Relaxed structures: Fm-3m Au(100) on P63/mmc CuScO2(11-20)

8 cells of Au(100) on 1 of CuScO2(11-20), with [011] along [1-100]; the film is strained by −2.2% and −4.3% in the plane and +4.9% along its normal. The learned potential PET-MAD placed the film on the substrate, for up to three pairs of terminations. DFT then relaxed up to 6 Å on each side of the interface, with the rest of the substrate held and the rest of the film rigid, and the same atoms of each slab alone.

The interface (Au48Cu24O48Sc24), relaxed in r2SCAN+rVV10:
144
Lattice="5.5636 0 0 0 11.3781 0 0 0 44.8" pbc="T T F"
O 1.075 1.029 7.064
O 1.072 4.646 7.073
O 4.488 6.72 7.067
O 4.487 10.335 7.073
Cu 1.067 2.837 7.203
Sc 2.779 5.684 7.183
Cu 4.499 8.527 7.206
Sc 2.78 11.372 7.183
Sc 5.561 5.685 8.497
Sc 5.562 11.375 8.495
O 3.709 1.027 8.612
O 3.707 4.657 8.617
O 1.852 6.717 8.613
O 1.853 10.347 8.617
Cu 3.661 2.841 8.666
Cu 1.897 8.531 8.666
O 0.929 1.013 10.201
Cu 0.94 2.843 10.183
O 0.928 4.675 10.204
O 4.634 6.702 10.203
Cu 4.628 8.533 10.182
O 4.635 10.365 10.203
Sc 2.781 0.001 10.253
Sc 2.781 5.688 10.253
Sc 0 0 11.797
O 3.709 1.02 11.797
Cu 3.709 2.845 11.797
O 3.709 4.669 11.797
Sc 0 5.689 11.797
O 1.855 6.709 11.797
Cu 1.855 8.534 11.797
O 1.855 10.358 11.797
Sc 2.782 0 13.403
O 0.927 1.02 13.403
Cu 0.927 2.845 13.403
O 0.927 4.669 13.403
Sc 2.782 5.689 13.403
O 4.636 6.709 13.403
Cu 4.636 8.534 13.403
O 4.636 10.358 13.403
Sc 0 0 15.009
O 3.709 1.02 15.009
Cu 3.709 2.845 15.009
O 3.709 4.669 15.009
Sc 0 5.689 15.009
O 1.855 6.709 15.009
Cu 1.855 8.534 15.009
O 1.855 10.358 15.009
Sc 2.782 0 16.615
O 0.927 1.02 16.615
Cu 0.927 2.845 16.615
O 0.927 4.669 16.615
Sc 2.782 5.689 16.615
O 4.636 6.709 16.615
Cu 4.636 8.534 16.615
O 4.636 10.358 16.615
Sc 0 0 18.221
O 3.709 1.02 18.221
Cu 3.709 2.845 18.221
O 3.709 4.669 18.221
Sc 0 5.689 18.221
O 1.855 6.709 18.221
Cu 1.855 8.534 18.221
O 1.855 10.358 18.221
Sc 2.782 0 19.832
O 0.925 1.024 19.819
Cu 0.919 2.845 19.823
O 0.926 4.666 19.82
Sc 2.783 5.69 19.832
O 4.641 6.713 19.82
Cu 4.646 8.534 19.823
O 4.64 10.355 19.821
Sc 0.001 0.002 21.404
O 3.715 1.021 21.408
Cu 3.727 2.846 21.411
O 3.717 4.671 21.41
Sc 0.003 5.691 21.404
O 1.852 6.71 21.409
Cu 1.842 8.535 21.416
O 1.85 10.36 21.412
O 0.922 1.037 23.028
Cu 0.899 2.851 23.005
O 0.922 4.664 23.035
O 4.646 6.726 23.028
Cu 4.667 8.54 23.006
O 4.646 10.353 23.035
Sc 2.783 0.004 23.074
Sc 2.786 5.689 23.074
Sc 0 0.015 24.541
O 3.831 1.064 24.455
O 3.839 4.644 24.469
Sc 0.004 5.706 24.541
O 1.739 6.752 24.455
O 1.731 10.333 24.47
Cu 3.788 2.852 24.587
Cu 1.779 8.541 24.573
Au 1.364 1.505 26.899
Au 1.357 4.278 26.913
Au 4.261 7.194 26.902
Au 4.268 9.968 26.916
Au 4.153 1.448 26.958
Au 4.143 4.34 26.957
Au 1.475 7.135 26.953
Au 1.483 10.031 26.952
Au 0.034 0.048 29.051
Au 2.814 0.048 29.062
Au 2.774 2.891 29.069
Au 5.552 2.891 29.079
Au 0.027 5.737 29.051
Au 2.809 5.737 29.062
Au 0.073 8.58 29.078
Au 2.848 8.58 29.067
Au 1.409 1.474 31.203
Au 4.193 1.456 31.197
Au 1.408 4.308 31.203
Au 4.192 4.327 31.197
Au 1.429 7.145 31.197
Au 4.213 7.163 31.202
Au 1.431 10.015 31.197
Au 4.215 9.997 31.202
Au 0.029 0.045 33.329
Au 2.81 0.045 33.329
Au 0.029 2.89 33.329
Au 2.81 2.89 33.329
Au 0.029 5.734 33.329
Au 2.81 5.734 33.329
Au 0.029 8.579 33.329
Au 2.81 8.579 33.329
Au 1.415 1.46 35.5
Au 4.197 1.46 35.5
Au 1.415 4.304 35.5
Au 4.197 4.304 35.5
Au 1.415 7.149 35.5
Au 4.197 7.149 35.5
Au 1.415 9.993 35.5
Au 4.197 9.993 35.5
Au 0.026 0.038 37.669
Au 2.808 0.038 37.669
Au 0.026 2.883 37.669
Au 2.808 2.883 37.669
Au 0.026 5.727 37.669
Au 2.808 5.727 37.669
Au 0.026 8.572 37.669
Au 2.808 8.572 37.669

The strained slab of Fm-3m Au(100) alone (Au48), relaxed in r2SCAN+rVV10:
48
Lattice="5.5636 0 0 0 11.3781 0 0 0 24" pbc="T T F"
Au 1.426 1.477 6.677
Au 4.208 1.471 6.677
Au 1.425 4.322 6.677
Au 4.206 4.315 6.677
Au 1.43 7.166 6.677
Au 4.211 7.16 6.677
Au 1.433 10.011 6.678
Au 4.214 10.004 6.677
Au 0.035 0.05 8.8
Au 2.817 0.051 8.8
Au 0.031 2.895 8.8
Au 2.813 2.896 8.8
Au 0.034 5.739 8.8
Au 2.815 5.74 8.8
Au 0.037 8.584 8.8
Au 2.819 8.585 8.8
Au 1.42 1.472 10.941
Au 4.202 1.47 10.941
Au 1.419 4.316 10.941
Au 4.201 4.315 10.941
Au 1.422 7.161 10.941
Au 4.204 7.159 10.941
Au 1.421 10.006 10.941
Au 4.203 10.004 10.941
Au 0.026 0.046 13.077
Au 2.808 0.046 13.077
Au 0.026 2.89 13.077
Au 2.808 2.89 13.077
Au 0.026 5.735 13.077
Au 2.808 5.735 13.077
Au 0.026 8.579 13.077
Au 2.808 8.579 13.077
Au 1.413 1.46 15.248
Au 4.195 1.46 15.248
Au 1.413 4.304 15.248
Au 4.195 4.304 15.248
Au 1.413 7.149 15.248
Au 4.195 7.149 15.248
Au 1.413 9.994 15.248
Au 4.195 9.994 15.248
Au 0.024 0.039 17.417
Au 2.806 0.039 17.417
Au 0.024 2.883 17.417
Au 2.806 2.883 17.417
Au 0.024 5.728 17.417
Au 2.806 5.728 17.417
Au 0.024 8.572 17.417
Au 2.806 8.572 17.417
